Relaxed structures from a DFT study of Bi at the Σ5 (210)[001] symmetric tilt grain boundary in fcc Cu

They can include metastable forms and reference structures, such as a clean host or a free molecule. Learned potentials proposed many of the starting structures, and made any amorphous part.

A periodic cell (BiCu180), relaxed in r2SCAN with the first 30 atoms held:
181
Lattice="10.727 0 0 3.5757 7.9954 0 0 0 24.6857" pbc="T T T"
Cu 2.682 3.903 0
Cu 6.257 3.903 0
Cu 9.833 3.903 0
Cu 4.47 7.901 0
Cu 8.045 7.901 0
Cu 11.621 7.901 0
Cu 4.47 2.358 1.133
Cu 8.045 2.358 1.133
Cu 11.621 2.358 1.133
Cu 6.257 6.355 1.133
Cu 9.833 6.355 1.133
Cu 13.409 6.355 1.133
Cu 2.682 0.771 1.672
Cu 6.257 0.771 1.672
Cu 9.833 0.771 1.672
Cu 4.47 4.769 1.672
Cu 8.045 4.769 1.672
Cu 11.621 4.769 1.672
Cu 2.682 0.771 23.013
Cu 6.257 0.771 23.013
Cu 9.833 0.771 23.013
Cu 4.47 4.769 23.013
Cu 8.045 4.769 23.013
Cu 11.621 4.769 23.013
Cu 4.47 2.358 23.553
Cu 8.045 2.358 23.553
Cu 11.621 2.358 23.553
Cu 6.257 6.355 23.553
Cu 9.833 6.355 23.553
Cu 13.409 6.355 23.553
Cu 2.682 3.196 2.541
Cu 6.259 3.196 2.544
Cu 4.469 7.201 2.539
Cu 8.045 7.198 2.539
Cu 11.623 7.2 2.537
Cu 9.832 3.195 2.553
Cu 4.474 1.548 3.382
Cu 8.048 1.55 3.391
Cu 0.888 1.554 3.387
Cu 2.685 5.55 3.373
Cu 6.251 5.551 3.376
Cu 9.836 5.553 3.373
Cu 4.47 3.958 4.116
Cu 8.04 3.961 4.123
Cu 11.626 3.961 4.122
Cu 6.252 7.962 4.12
Cu 9.839 7.956 4.125
Cu 13.409 7.965 4.129
Cu 6.257 2.347 4.929
Cu 2.687 2.354 4.921
Cu 4.463 6.362 4.919
Cu 8.039 6.358 4.912
Cu 11.634 6.362 4.915
Cu 9.829 2.356 4.953
Cu 4.471 0.73 5.729
Cu 0.889 0.752 5.745
Cu 2.695 4.744 5.721
Cu 6.242 4.742 5.717
Cu 9.834 4.753 5.696
Cu 8.048 0.735 5.761
Cu 4.475 3.131 6.496
Cu 8.021 3.131 6.505
Cu 11.641 3.143 6.501
Cu 6.241 7.142 6.496
Cu 9.839 7.126 6.501
Cu 13.419 7.146 6.517
Cu 2.706 1.531 7.294
Cu 6.237 1.498 7.316
Cu 4.471 5.539 7.301
Cu 8.017 5.538 7.268
Cu 11.648 5.552 7.279
Cu 9.826 1.527 7.358
Cu 9.826 3.961 7.987
Cu 2.728 3.937 8.101
Cu 6.226 3.92 8.094
Cu 8.031 7.895 8.103
Cu 4.473 7.952 8.13
Cu 11.631 7.911 8.168
Cu 4.483 2.322 8.892
Cu 7.946 2.304 8.876
Cu 11.703 2.337 8.858
Cu 9.822 6.337 8.856
Cu 6.206 6.353 8.875
Cu 13.475 6.363 8.9
Cu 7.917 4.829 9.631
Cu 11.732 4.836 9.622
Cu 6.193 0.646 9.738
Cu 2.711 0.717 9.675
Cu 4.494 4.697 9.722
Cu 9.865 0.669 9.809
Cu 2.715 3.138 10.57
Cu 6.22 3.143 10.604
Bi 9.832 3.345 10.582
Cu 4.522 7.096 10.601
Cu 11.68 7.129 10.611
Cu 7.936 7.182 10.59
Cu 1.095 1.441 11.238
Cu 7.852 1.449 11.232
Cu 4.443 1.562 11.219
Cu 2.72 5.455 11.203
Cu 6.252 5.52 11.234
Cu 9.778 5.855 11.228
Cu 13.494 7.584 12.317
Cu 6.155 0.002 12.398
Cu 4.479 3.954 12.354
Cu 6.314 7.913 12.389
Cu 9.828 1.849 12.548
Cu 11.773 3.939 12.527
Cu 7.896 3.97 12.527
Cu 4.458 1.535 13.512
Cu 2.73 5.493 13.524
Cu 9.833 5.516 13.502
Cu 6.217 5.556 13.519
Cu 1.143 1.543 13.58
Cu 7.789 1.558 13.578
Cu 11.608 7.128 14.026
Cu 8.043 7.095 14.083
Cu 4.493 7.152 14.108
Cu 2.785 3.161 14.185
Cu 6.146 3.182 14.167
Cu 9.833 3.237 14.354
Cu 9.824 0.747 14.86
Cu 2.766 0.673 15.035
Cu 6.174 0.67 15.024
Cu 8.003 4.733 15.004
Cu 11.658 4.746 14.999
Cu 4.473 4.761 15.03
Cu 4.472 2.347 15.842
Cu 8 2.362 15.831
Cu 11.662 2.365 15.829
Cu 6.256 6.344 15.823
Cu 9.836 6.321 15.792
Cu 13.408 6.391 15.778
Cu 11.62 7.941 16.511
Cu 4.463 7.956 16.535
Cu 6.24 3.945 16.605
Cu 2.696 3.962 16.596
Cu 9.837 3.966 16.643
Cu 8.052 7.899 16.61
Cu 9.83 1.548 17.323
Cu 2.691 1.545 17.388
Cu 6.252 1.538 17.387
Cu 8.041 5.539 17.39
Cu 4.46 5.567 17.388
Cu 11.636 5.56 17.375
Cu 4.466 3.158 18.2
Cu 8.042 3.155 18.192
Cu 11.628 3.159 18.189
Cu 9.851 7.143 18.171
Cu 6.243 7.154 18.185
Cu 13.406 7.164 18.159
Cu 0.885 0.759 18.933
Cu 8.052 0.754 18.927
Cu 4.472 0.753 18.956
Cu 2.683 4.763 18.961
Cu 6.251 4.76 18.963
Cu 9.839 4.764 18.973
Cu 9.833 2.365 19.742
Cu 2.679 2.367 19.762
Cu 6.26 2.366 19.762
Cu 4.461 6.372 19.764
Cu 8.046 6.37 19.757
Cu 11.63 6.367 19.759
Cu 4.468 3.971 20.57
Cu 8.046 3.973 20.564
Cu 11.622 3.97 20.566
Cu 6.253 7.97 20.559
Cu 9.839 7.966 20.555
Cu 13.408 7.969 20.553
Cu 0.889 1.554 21.299
Cu 4.471 1.555 21.304
Cu 8.05 1.555 21.297
Cu 2.682 5.554 21.311
Cu 6.256 5.558 21.305
Cu 9.836 5.558 21.309
Cu 2.681 3.2 22.144
Cu 6.259 3.202 22.143
Cu 9.833 3.2 22.139
Cu 4.468 7.202 22.144
Cu 8.046 7.2 22.141
Cu 11.622 7.201 22.142

A slab (BiCu180), relaxed in r2SCAN with the first 30 atoms held:
181
Lattice="10.727 0 0 3.5757 7.9954 0 0 0 36.25" pbc="T T F"
Cu 2.678 0.809 16.051
Cu 6.254 0.809 16.051
Cu 9.829 0.809 16.051
Cu 4.466 4.806 16.051
Cu 8.042 4.806 16.051
Cu 11.617 4.806 16.051
Cu 4.466 2.399 16.594
Cu 8.042 2.399 16.594
Cu 11.617 2.399 16.594
Cu 6.254 6.396 16.594
Cu 9.829 6.396 16.594
Cu 13.405 6.396 16.594
Cu 2.678 3.949 17.728
Cu 6.254 3.949 17.728
Cu 9.829 3.949 17.728
Cu 4.466 7.947 17.728
Cu 8.042 7.947 17.728
Cu 11.617 7.947 17.728
Cu 4.466 2.401 18.861
Cu 8.042 2.401 18.861
Cu 11.617 2.401 18.861
Cu 6.254 6.399 18.861
Cu 9.829 6.399 18.861
Cu 13.405 6.399 18.861
Cu 2.678 0.811 19.405
Cu 6.254 0.811 19.405
Cu 9.829 0.811 19.405
Cu 4.466 4.809 19.405
Cu 8.042 4.809 19.405
Cu 11.617 4.809 19.405
Cu 0.887 1.622 6.491
Cu 4.463 1.621 6.49
Cu 8.039 1.621 6.491
Cu 2.675 5.619 6.49
Cu 6.251 5.62 6.49
Cu 9.826 5.62 6.49
Cu 2.676 3.204 7.164
Cu 6.251 3.204 7.163
Cu 9.826 3.204 7.164
Cu 4.463 7.201 7.164
Cu 8.039 7.201 7.164
Cu 11.615 7.201 7.164
Cu 2.675 0.788 7.913
Cu 6.251 0.788 7.912
Cu 9.826 0.788 7.913
Cu 4.463 4.786 7.912
Cu 8.039 4.786 7.913
Cu 11.614 4.786 7.912
Cu 4.464 2.422 8.768
Cu 8.039 2.422 8.767
Cu 11.615 2.422 8.768
Cu 6.251 6.42 8.767
Cu 9.827 6.42 8.768
Cu 13.402 6.42 8.767
Cu 0.888 0.018 9.56
Cu 4.464 0.018 9.561
Cu 8.039 0.018 9.56
Cu 2.676 4.015 9.561
Cu 6.251 4.016 9.56
Cu 9.827 4.015 9.56
Cu 2.677 1.607 10.351
Cu 6.253 1.607 10.351
Cu 9.828 1.607 10.351
Cu 4.465 5.605 10.35
Cu 8.04 5.605 10.351
Cu 11.616 5.604 10.35
Cu 4.466 3.206 11.158
Cu 8.04 3.206 11.158
Cu 11.616 3.207 11.158
Cu 6.253 7.204 11.158
Cu 9.829 7.204 11.159
Cu 13.404 7.204 11.158
Cu 0.889 0.812 11.952
Cu 4.465 0.812 11.953
Cu 8.041 0.812 11.953
Cu 2.678 4.81 11.953
Cu 6.253 4.809 11.952
Cu 9.828 4.809 11.952
Cu 2.677 2.417 12.758
Cu 6.253 2.417 12.757
Cu 9.828 2.417 12.757
Cu 4.465 6.415 12.757
Cu 8.04 6.415 12.757
Cu 11.616 6.415 12.756
Cu 2.677 0.018 13.565
Cu 6.253 0.017 13.565
Cu 9.829 0.018 13.564
Cu 4.465 4.015 13.565
Cu 8.041 4.015 13.565
Cu 11.616 4.015 13.564
Cu 0.889 1.602 14.326
Cu 4.465 1.601 14.328
Cu 8.041 1.602 14.327
Cu 2.677 5.599 14.327
Cu 6.253 5.599 14.327
Cu 9.829 5.6 14.327
Cu 2.678 3.241 15.162
Cu 6.254 3.241 15.162
Cu 9.83 3.241 15.163
Cu 4.466 7.238 15.163
Cu 8.042 7.238 15.162
Cu 11.617 7.239 15.162
Cu 2.677 3.24 20.292
Cu 6.255 3.242 20.291
Cu 9.829 3.24 20.296
Cu 4.465 7.239 20.293
Cu 8.042 7.24 20.292
Cu 11.616 7.239 20.29
Cu 0.887 1.601 21.134
Cu 4.467 1.6 21.133
Cu 8.041 1.601 21.134
Cu 2.676 5.599 21.13
Cu 6.256 5.6 21.132
Cu 9.827 5.6 21.135
Cu 2.675 0.018 21.884
Cu 6.255 0.016 21.892
Cu 9.826 0.017 21.887
Cu 4.465 4.014 21.882
Cu 8.041 4.017 21.888
Cu 11.615 4.015 21.885
Cu 2.675 2.414 22.698
Cu 6.254 2.419 22.699
Cu 9.827 2.416 22.707
Cu 4.462 6.415 22.698
Cu 8.041 6.419 22.705
Cu 11.616 6.415 22.699
Cu 0.885 0.81 23.512
Cu 4.464 0.807 23.507
Cu 8.041 0.809 23.515
Cu 2.675 4.807 23.5
Cu 6.249 4.811 23.504
Cu 9.83 4.807 23.51
Cu 4.463 3.209 24.286
Cu 8.038 3.208 24.293
Cu 11.616 3.209 24.294
Cu 6.248 7.212 24.293
Cu 9.83 7.205 24.303
Cu 13.401 7.208 24.296
Cu 2.676 1.608 25.099
Cu 6.25 1.605 25.098
Cu 9.824 1.607 25.113
Cu 4.459 5.609 25.102
Cu 8.037 5.603 25.094
Cu 11.618 5.608 25.102
Cu 0.885 0.01 25.913
Cu 4.464 -0.001 25.906
Cu 8.035 0.002 25.919
Cu 2.676 4.006 25.896
Cu 6.247 4.001 25.89
Cu 9.826 3.998 25.906
Cu 4.462 2.409 26.683
Cu 8.029 2.408 26.703
Cu 11.618 2.406 26.704
Cu 6.248 6.414 26.683
Cu 9.822 6.396 26.701
Cu 13.402 6.424 26.701
Cu 2.669 0.814 27.496
Cu 6.253 0.813 27.495
Cu 9.82 0.813 27.505
Cu 4.463 4.817 27.478
Cu 8.022 4.812 27.485
Cu 11.622 4.813 27.487
Cu 2.68 3.193 28.322
Cu 6.237 3.188 28.326
Cu 9.824 3.207 28.291
Cu 4.464 7.176 28.347
Cu 8.036 7.168 28.333
Cu 11.605 7.165 28.355
Cu 0.926 1.588 29.135
Cu 4.457 1.601 29.076
Cu 7.996 1.584 29.132
Cu 2.668 5.603 29.078
Cu 6.255 5.59 29.08
Cu 9.818 5.594 29.096
Cu 4.456 4.024 29.757
Cu 8.012 4.013 29.806
Cu 11.636 4.021 29.807
Cu 6.277 7.985 29.777
Cu 9.791 7.993 29.779
Cu 13.4 7.988 29.817
Bi 9.824 2.406 31.057

A slab (BiCu179), relaxed in r2SCAN with the first 30 atoms held:
180
Lattice="10.727 0 0 3.5757 7.9954 0 0 0 36.25" pbc="T T F"
Cu 2.678 0.809 16.051
Cu 6.254 0.809 16.051
Cu 9.829 0.809 16.051
Cu 4.466 4.806 16.051
Cu 8.042 4.806 16.051
Cu 11.617 4.806 16.051
Cu 4.466 2.399 16.594
Cu 8.042 2.399 16.594
Cu 11.617 2.399 16.594
Cu 6.254 6.396 16.594
Cu 9.829 6.396 16.594
Cu 13.405 6.396 16.594
Cu 2.678 3.949 17.728
Cu 6.254 3.949 17.728
Cu 9.829 3.949 17.728
Cu 4.466 7.947 17.728
Cu 8.042 7.947 17.728
Cu 11.617 7.947 17.728
Cu 4.466 2.401 18.861
Cu 8.042 2.401 18.861
Cu 11.617 2.401 18.861
Cu 6.254 6.399 18.861
Cu 9.829 6.399 18.861
Cu 13.405 6.399 18.861
Cu 2.678 0.811 19.405
Cu 6.254 0.811 19.405
Cu 9.829 0.811 19.405
Cu 4.466 4.809 19.405
Cu 8.042 4.809 19.405
Cu 11.617 4.809 19.405
Bi 2.678 0.032 5.196
Cu 6.253 5.604 6.438
Cu 0.86 1.619 6.451
Cu 4.491 1.628 6.451
Cu 8.034 1.627 6.5
Cu 2.643 5.597 6.48
Cu 9.853 5.59 6.48
Cu 4.424 7.187 7.117
Cu 8.08 7.191 7.117
Cu 2.67 3.198 7.157
Cu 6.25 3.212 7.173
Cu 9.83 3.196 7.172
Cu 11.611 7.2 7.177
Cu 6.259 0.799 7.935
Cu 9.815 0.792 7.931
Cu 4.459 4.773 7.901
Cu 8.041 4.786 7.91
Cu 11.613 4.772 7.922
Cu 2.675 0.814 7.966
Cu 6.247 6.416 8.75
Cu 4.473 2.42 8.769
Cu 8.041 2.424 8.778
Cu 11.6 2.417 8.771
Cu 9.822 6.417 8.76
Cu 13.409 6.415 8.76
Cu 0.879 0.011 9.551
Cu 4.471 0.009 9.55
Cu 8.04 0.011 9.571
Cu 2.674 3.999 9.552
Cu 6.253 4.029 9.552
Cu 9.826 4.017 9.571
Cu 2.677 1.606 10.35
Cu 4.462 5.604 10.336
Cu 8.039 5.613 10.342
Cu 11.618 5.602 10.348
Cu 6.254 1.613 10.359
Cu 9.825 1.607 10.364
Cu 6.251 7.206 11.147
Cu 4.469 3.211 11.158
Cu 8.037 3.212 11.159
Cu 11.615 3.207 11.166
Cu 9.83 7.207 11.161
Cu 13.403 7.203 11.163
Cu 4.466 0.812 11.95
Cu 2.681 4.807 11.941
Cu 6.252 4.811 11.948
Cu 9.825 4.815 11.95
Cu 0.888 0.81 11.951
Cu 8.04 0.811 11.958
Cu 4.468 6.414 12.749
Cu 2.68 2.418 12.754
Cu 6.252 2.417 12.765
Cu 9.826 2.421 12.76
Cu 8.038 6.415 12.751
Cu 11.617 6.413 12.757
Cu 2.677 0.018 13.559
Cu 6.252 0.014 13.568
Cu 9.831 0.019 13.568
Cu 4.466 4.016 13.567
Cu 8.039 4.015 13.569
Cu 11.618 4.02 13.562
Cu 0.891 1.603 14.325
Cu 4.464 1.601 14.327
Cu 8.04 1.599 14.329
Cu 2.681 5.598 14.321
Cu 6.252 5.6 14.325
Cu 9.827 5.599 14.327
Cu 2.677 3.241 15.16
Cu 6.253 3.242 15.167
Cu 9.832 3.241 15.163
Cu 4.467 7.238 15.162
Cu 8.04 7.238 15.16
Cu 11.618 7.236 15.162
Cu 2.678 3.241 20.294
Cu 6.254 3.239 20.296
Cu 9.829 3.241 20.294
Cu 4.466 7.24 20.293
Cu 8.042 7.239 20.293
Cu 11.617 7.24 20.295
Cu 0.891 1.602 21.132
Cu 4.465 1.602 21.132
Cu 8.041 1.603 21.134
Cu 2.677 5.601 21.132
Cu 6.252 5.599 21.13
Cu 9.83 5.6 21.133
Cu 2.678 0.018 21.887
Cu 6.251 0.019 21.887
Cu 9.828 0.019 21.886
Cu 4.463 4.016 21.885
Cu 8.041 4.016 21.885
Cu 11.616 4.017 21.885
Cu 2.675 2.418 22.704
Cu 6.25 2.415 22.706
Cu 9.829 2.417 22.704
Cu 4.465 6.417 22.7
Cu 8.038 6.415 22.701
Cu 11.615 6.418 22.703
Cu 0.891 0.811 23.507
Cu 4.461 0.81 23.507
Cu 8.039 0.81 23.509
Cu 2.677 4.811 23.505
Cu 6.251 4.806 23.503
Cu 9.826 4.808 23.506
Cu 4.462 3.211 24.292
Cu 8.039 3.209 24.29
Cu 11.617 3.212 24.294
Cu 6.252 7.207 24.295
Cu 9.824 7.209 24.293
Cu 13.406 7.211 24.293
Cu 2.676 1.606 25.11
Cu 6.245 1.607 25.106
Cu 9.832 1.607 25.105
Cu 4.468 5.608 25.098
Cu 8.034 5.605 25.102
Cu 11.614 5.609 25.097
Cu 0.896 0.008 25.908
Cu 4.453 0.008 25.909
Cu 8.039 0.007 25.905
Cu 2.677 4.009 25.899
Cu 6.248 4.002 25.903
Cu 9.826 4.003 25.903
Cu 4.449 2.414 26.696
Cu 8.038 2.417 26.69
Cu 11.625 2.416 26.693
Cu 6.249 6.426 26.706
Cu 9.821 6.415 26.688
Cu 13.405 6.418 26.687
Cu 6.244 0.816 27.487
Cu 9.832 0.821 27.487
Cu 4.457 4.824 27.483
Cu 8.039 4.821 27.486
Cu 11.614 4.822 27.48
Cu 2.671 0.795 27.557
Cu 2.671 3.183 28.335
Cu 6.251 3.176 28.338
Cu 9.824 3.197 28.337
Cu 4.492 7.2 28.349
Cu 8.004 7.197 28.348
Cu 11.614 7.177 28.328
Cu 6.246 5.574 29.04
Cu 0.873 1.615 29.061
Cu 4.466 1.605 29.059
Cu 8.041 1.607 29.079
Cu 2.687 5.61 29.078
Cu 9.813 5.612 29.081
Cu 6.263 0.021 29.748
Cu 9.812 0.018 29.749
Cu 4.457 4.014 29.757
Cu 8.036 4.02 29.762
Cu 11.616 4.035 29.757

A slab (BiCu179), relaxed in r2SCAN with the first 30 atoms held:
180
Lattice="10.727 0 0 3.5757 7.9954 0 0 0 36.25" pbc="T T F"
Cu 2.678 0.809 16.051
Cu 6.254 0.809 16.051
Cu 9.829 0.809 16.051
Cu 4.466 4.806 16.051
Cu 8.042 4.806 16.051
Cu 11.617 4.806 16.051
Cu 4.466 2.399 16.594
Cu 8.042 2.399 16.594
Cu 11.617 2.399 16.594
Cu 6.254 6.396 16.594
Cu 9.829 6.396 16.594
Cu 13.405 6.396 16.594
Cu 2.678 3.949 17.728
Cu 6.254 3.949 17.728
Cu 9.829 3.949 17.728
Cu 4.466 7.947 17.728
Cu 8.042 7.947 17.728
Cu 11.617 7.947 17.728
Cu 4.466 2.401 18.861
Cu 8.042 2.401 18.861
Cu 11.617 2.401 18.861
Cu 6.254 6.399 18.861
Cu 9.829 6.399 18.861
Cu 13.405 6.399 18.861
Cu 2.678 0.811 19.405
Cu 6.254 0.811 19.405
Cu 9.829 0.811 19.405
Cu 4.466 4.809 19.405
Cu 8.042 4.809 19.405
Cu 11.617 4.809 19.405
Cu 0.887 1.621 6.489
Cu 4.463 1.621 6.49
Cu 8.039 1.621 6.49
Cu 2.675 5.619 6.49
Cu 6.251 5.619 6.49
Cu 9.826 5.619 6.489
Cu 2.675 3.203 7.163
Cu 6.251 3.203 7.164
Cu 9.826 3.203 7.163
Cu 4.463 7.201 7.163
Cu 8.038 7.201 7.163
Cu 11.614 7.201 7.162
Cu 2.675 0.788 7.912
Cu 6.251 0.787 7.912
Cu 9.826 0.788 7.912
Cu 4.463 4.785 7.913
Cu 8.039 4.786 7.912
Cu 11.614 4.785 7.911
Cu 4.463 2.421 8.767
Cu 8.039 2.421 8.767
Cu 11.614 2.421 8.766
Cu 6.251 6.419 8.767
Cu 9.827 6.419 8.767
Cu 13.402 6.419 8.767
Cu 0.888 0.017 9.56
Cu 4.463 0.017 9.56
Cu 8.04 0.017 9.559
Cu 2.675 4.014 9.559
Cu 6.252 4.015 9.56
Cu 9.827 4.015 9.559
Cu 11.616 5.604 10.35
Cu 2.676 1.606 10.35
Cu 6.253 1.606 10.35
Cu 9.828 1.606 10.351
Cu 4.464 5.604 10.351
Cu 8.04 5.604 10.351
Cu 4.465 3.206 11.157
Cu 8.041 3.206 11.158
Cu 11.616 3.206 11.157
Cu 6.253 7.204 11.158
Cu 9.829 7.204 11.157
Cu 13.404 7.204 11.158
Cu 0.889 0.811 11.953
Cu 4.465 0.811 11.952
Cu 8.041 0.811 11.952
Cu 2.677 4.809 11.951
Cu 6.253 4.809 11.952
Cu 9.829 4.809 11.952
Cu 2.677 2.417 12.757
Cu 6.252 2.417 12.756
Cu 9.828 2.417 12.757
Cu 4.465 6.415 12.757
Cu 8.04 6.415 12.757
Cu 11.616 6.414 12.756
Cu 2.677 0.017 13.563
Cu 6.252 0.017 13.563
Cu 9.828 0.017 13.565
Cu 4.465 4.015 13.563
Cu 8.04 4.015 13.564
Cu 11.616 4.015 13.564
Cu 0.89 1.602 14.328
Cu 4.465 1.602 14.327
Cu 8.04 1.602 14.326
Cu 2.677 5.6 14.326
Cu 6.253 5.599 14.327
Cu 9.829 5.6 14.326
Cu 2.678 3.241 15.163
Cu 6.254 3.241 15.162
Cu 9.829 3.241 15.162
Cu 4.466 7.239 15.163
Cu 8.041 7.239 15.163
Cu 11.617 7.239 15.161
Cu 2.677 3.24 20.297
Cu 6.254 3.242 20.294
Cu 9.831 3.241 20.294
Cu 4.466 7.239 20.295
Cu 8.04 7.239 20.295
Cu 11.617 7.238 20.294
Cu 0.891 1.604 21.132
Cu 4.464 1.601 21.13
Cu 8.041 1.602 21.131
Cu 2.68 5.6 21.136
Cu 6.253 5.6 21.131
Cu 9.828 5.6 21.133
Cu 2.677 0.019 21.892
Cu 6.252 0.017 21.885
Cu 9.829 0.021 21.885
Cu 4.464 4.017 21.887
Cu 8.041 4.017 21.886
Cu 11.618 4.02 21.889
Cu 2.678 2.417 22.708
Cu 6.251 2.417 22.698
Cu 9.827 2.421 22.701
Cu 4.467 6.415 22.706
Cu 8.037 6.416 22.704
Cu 11.616 6.416 22.703
Cu 0.889 0.811 23.506
Cu 4.463 0.812 23.508
Cu 8.039 0.812 23.505
Cu 2.676 4.811 23.515
Cu 6.25 4.809 23.507
Cu 9.828 4.815 23.512
Cu 4.464 3.213 24.294
Cu 8.037 3.214 24.29
Cu 11.615 3.21 24.288
Cu 6.25 7.208 24.302
Cu 9.826 7.211 24.29
Cu 13.405 7.211 24.289
Cu 2.675 1.604 25.116
Cu 6.248 1.611 25.099
Cu 9.829 1.609 25.096
Cu 4.462 5.608 25.11
Cu 8.037 5.611 25.106
Cu 11.616 5.609 25.108
Cu 0.889 0.007 25.908
Cu 4.46 0.004 25.908
Cu 8.04 0.005 25.896
Cu 2.673 3.998 25.905
Cu 6.25 4.009 25.904
Cu 9.827 4.005 25.894
Cu 4.459 2.413 26.695
Cu 8.04 2.417 26.682
Cu 11.614 2.416 26.695
Cu 6.248 6.416 26.711
Cu 9.821 6.42 26.699
Cu 13.407 6.42 26.7
Cu 2.672 0.814 27.521
Cu 6.251 0.827 27.478
Cu 9.824 0.823 27.479
Cu 4.46 4.811 27.488
Cu 8.04 4.816 27.483
Cu 11.611 4.817 27.484
Cu 2.669 3.194 28.34
Cu 6.252 3.192 28.338
Cu 9.826 3.19 28.334
Cu 8.032 7.193 28.349
Cu 11.611 7.186 28.337
Cu 4.468 7.186 28.354
Cu 0.86 1.63 29.103
Cu 4.485 1.633 29.101
Cu 8.038 1.61 29.076
Cu 2.667 5.606 29.083
Cu 6.257 5.579 29.106
Cu 9.823 5.606 29.082
Cu 6.265 0.031 29.763
Cu 9.806 0.027 29.764
Cu 4.452 4.033 29.772
Cu 8.052 4.012 29.767
Cu 11.606 4.04 29.77
Bi 2.674 0.019 30.357
